Relaxed structures: Fddd BaAu2P4(001) on F-43m ZnS(110)

2 cells of BaAu2P4(001) on 3 of ZnS(110), with [100] along [1-1-2]; the film is strained by +4.6% and +0.9% in the plane and −2.4% along its normal. The learned potential PET-MAD placed the film on the substrate, for up to three pairs of terminations. DFT then relaxed up to 6 Å on each side of the interface, with the rest of the substrate held and the rest of the film rigid, and the same atoms of each slab alone.

The strained slab of Fddd BaAu2P4(001) alone (20 Au, 10 Ba and 40 P atoms), relaxed in r2SCAN+rVV10:
70
Lattice="3.7975 5.3705 0 -7.595 5.3705 0 0 0 38.4" pbc="T T F"
P 1.049 1.911 6.809
P -0.873 7.31 6.957
Au -2.439 2.681 7.158
Au -4.358 8.033 7.255
P -0.182 3.414 7.56
P -2.129 8.779 7.788
Ba -2.946 5.459 8.564
Ba 2.768 5.544 8.596
P -3.775 2.848 10.329
P 1.892 2.882 10.322
P -0.219 3.521 10.302
P -2.066 8.924 10.322
Au -5.787 5.907 10.493
Au -0.128 5.875 10.475
Au -3 5.882 12.153
Au 2.696 5.882 12.153
P -0.987 2.885 12.32
P -3.099 3.512 12.317
P -2.886 8.256 12.32
P -4.998 8.882 12.317
Ba -5.847 5.877 13.986
Ba -0.151 5.877 13.986
P -1.373 2.31 15.655
P -2.704 4.082 15.651
P -3.272 7.68 15.655
P -4.603 9.452 15.651
Au 0.807 3.198 15.827
Au -1.092 8.568 15.827
Au -5.843 5.883 17.472
Au -0.147 5.883 17.472
P -1.756 1.397 17.643
P -2.331 4.995 17.645
P 3.366 4.995 17.645
P -3.655 6.767 17.643
Ba 0.801 3.191 19.315
Ba -1.098 8.561 19.315
P -0.036 0.197 20.983
P -1.935 5.568 20.983
P -4.048 6.193 20.982
P 1.648 6.193 20.982
Au -2.049 3.195 21.143
Au -3.948 8.565 21.143
Au 0.798 3.197 22.817
Au -1.101 8.568 22.817
P -4.785 5.571 22.984
P 0.912 5.571 22.984
P -6.897 6.197 22.981
P -1.201 6.197 22.981
Ba -2.05 3.191 24.65
Ba -3.948 8.562 24.65
P -5.171 4.995 26.319
P 0.525 4.995 26.319
P -6.502 6.767 26.315
P -0.806 6.767 26.315
Au -2.991 5.883 26.491
Au 2.706 5.883 26.491
Au -2.04 3.216 28.086
Au -3.939 8.586 28.086
P 1.537 2.282 28.257
P -5.546 3.978 28.295
P 0.151 3.978 28.295
P -0.362 7.652 28.257
Ba -0.74 0.688 29.988
Ba -2.639 6.058 29.988
P -5.438 4.134 30.777
P 0.258 4.134 30.777
Au -5.504 6.467 31.307
Au 0.192 6.467 31.307
P -3.597 3.43 31.516
P 2.099 3.43 31.516
